Relaxed structures: Zn0.3125Cd0.6875Se/Zn0.125Mg0.875Se on InP(001)

Each layer is strained to the substrate's lattice, and an alloy is one quasirandom cell.

A superlattice of the two layers (Cd15Mg20Se48Zn13), relaxed in r2SCAN:
96
Lattice="8.3226 0 0 0 8.3226 0 0 0 35.9906" pbc="T T T"
Cd 4.206 4.129 0.634
Zn 4.202 0.036 0.666
Zn 8.276 0.033 0.685
Zn 8.269 4.13 0.685
Se 2.085 0.022 1.957
Se 1.978 4.155 2.045
Se 6.234 0.096 2.114
Se 6.335 4.063 2.205
Cd 2.075 2.061 3.637
Zn 6.263 2.056 3.636
Cd 2.065 6.276 3.607
Cd 6.251 6.266 3.681
Se 4.27 2.08 5.109
Se 8.223 2.064 5.132
Se 0.031 6.239 5.278
Se 4.124 6.241 5.256
Cd 0.021 0.042 6.824
Cd 4.135 0.051 6.817
Cd 0.022 4.101 6.828
Cd 4.137 4.109 6.823
Se 6.244 0.005 8.39
Se 6.24 4.158 8.412
Se 2.07 0.115 8.49
Se 2.08 4.032 8.513
Zn 2.058 2.058 10.009
Cd 6.27 2.07 10.017
Cd 2.057 6.247 9.998
Cd 6.273 6.255 10.002
Se 4.055 1.98 11.453
Se 0.11 2.086 11.545
Se 4.174 6.339 11.581
Se 8.316 6.233 11.67
Zn 0.01 0.035 12.96
Zn 4.167 0.038 12.963
Zn 0.01 4.123 12.983
Cd 4.173 4.117 13.006
Se 2.086 0.004 14.302
Se 6.252 0.13 14.337
Se 1.966 4.166 14.444
Se 6.375 4.041 14.476
Zn 6.288 2.04 15.926
Cd 6.284 6.292 15.889
Cd 2.054 2.035 15.984
Cd 2.045 6.298 15.987
Se 4.296 2.076 17.386
Se 8.203 1.993 17.493
Se 4.197 6.245 17.514
Se 8.289 6.317 17.619
Mg 4.202 0.039 18.935
Mg 4.207 4.122 18.934
Zn 8.284 0.032 19
Mg 8.288 4.119 18.958
Se 2.041 0.025 20.346
Se 2.092 4.142 20.38
Se 6.287 0.057 20.462
Se 6.242 4.091 20.497
Mg 2.074 6.25 21.849
Mg 2.077 2.077 21.886
Zn 6.262 2.063 21.917
Mg 6.255 6.24 21.911
Se 4.216 2.074 23.333
Se 8.281 2.081 23.352
Se 0.019 6.241 23.383
Se 4.148 6.246 23.366
Mg 4.171 0.005 24.86
Mg 8.315 0.005 24.867
Mg 4.172 4.155 24.863
Mg 8.315 4.156 24.87
Se 2.083 0.005 26.355
Se 6.241 0 26.369
Se 2.078 4.159 26.369
Se 6.246 4.166 26.384
Mg 2.073 2.073 27.87
Mg 6.245 2.074 27.875
Mg 2.071 6.254 27.878
Mg 6.245 6.254 27.883
Se -0.001 2.044 29.386
Se 4.157 2.091 29.354
Se 4.162 6.238 29.372
Se 8.314 6.292 29.405
Mg 4.157 0.015 30.847
Zn 8.306 0.021 30.814
Mg 4.162 4.154 30.873
Mg 8.315 4.157 30.865
Se 6.313 0.053 32.276
Se 1.995 8.315 32.25
Se 6.244 4.114 32.378
Se 2.072 4.178 32.354
Zn 6.28 2.048 33.747
Mg 2.032 2.052 33.772
Mg 2.028 6.28 33.822
Mg 6.279 6.276 33.78
Se 4.226 1.955 35.117
Se 4.179 6.37 35.214
Se 8.244 2.079 35.258
Se 8.286 6.245 35.358
